Relaxed surfaces of BiIn8 (I4/mmm)

Miller indices refer to the conventional cell with roughly a = 9.9 Å, c = 4.9 Å. A slab's termination, or an adsorbate's site, needn't be the most stable one. Unless it was free, the lattice is the bulk crystal's, which may come from another functional.

A (301) slab with CO added as an adsorbate (3 Bi, 1 C, 24 In and 1 O atoms), relaxed in RPBE with the first 18 atoms held:
29
Lattice="10.3525 0 0 4.9471 9.094 0 0 0 20.1535" pbc="T T F"
In 11.772 6.997 5.946
In 1.63 0.969 6.013
In 5.053 0.954 6.031
In 8.531 0.98 5.994
In 3.253 3.983 6.031
In 4.937 7.026 5.994
In 10.191 4.008 6.088
In 8.391 7.036 6.088
Bi 6.75 4.012 6.318
In 13.438 7.988 8.72
Bi 3.298 1.96 8.827
In 10.169 1.963 8.792
In 11.845 4.999 8.827
In 6.584 7.995 8.792
In 10.051 8.016 8.827
In 6.78 1.958 8.862
In 4.96 5.02 8.862
In 8.458 5.027 8.934
Bi 15.156 9.009 11.339
In 5.049 3.002 11.584
In 11.938 2.958 11.627
In 13.53 5.981 11.577
In 11.718 9.028 11.576
In 8.301 9.074 11.63
In 8.474 2.986 11.665
In 6.671 6.019 11.668
In 10.159 6.039 11.739
C 1.149 0.093 16.172
O 0.828 1.134 16.506

A (301) slab (3 Bi and 24 In atoms), relaxed in RPBE with the first 18 atoms held:
27
Lattice="10.3525 0 0 4.9471 9.094 0 0 0 20.1535" pbc="T T F"
In 11.772 6.997 5.946
In 1.63 0.969 6.013
In 5.053 0.954 6.031
In 8.531 0.98 5.994
In 3.253 3.983 6.031
In 4.937 7.026 5.994
In 10.191 4.008 6.088
In 8.391 7.036 6.088
Bi 6.75 4.012 6.318
In 13.438 7.988 8.72
Bi 3.298 1.96 8.827
In 10.169 1.963 8.792
In 11.845 4.999 8.827
In 6.584 7.995 8.792
In 10.051 8.016 8.827
In 6.78 1.958 8.862
In 4.96 5.02 8.862
In 8.458 5.027 8.934
Bi 15.156 9.009 11.339
In 5.049 3.002 11.584
In 11.938 2.958 11.627
In 13.53 5.981 11.577
In 11.718 9.028 11.576
In 8.301 9.074 11.63
In 8.474 2.986 11.665
In 6.671 6.019 11.668
In 10.159 6.039 11.739
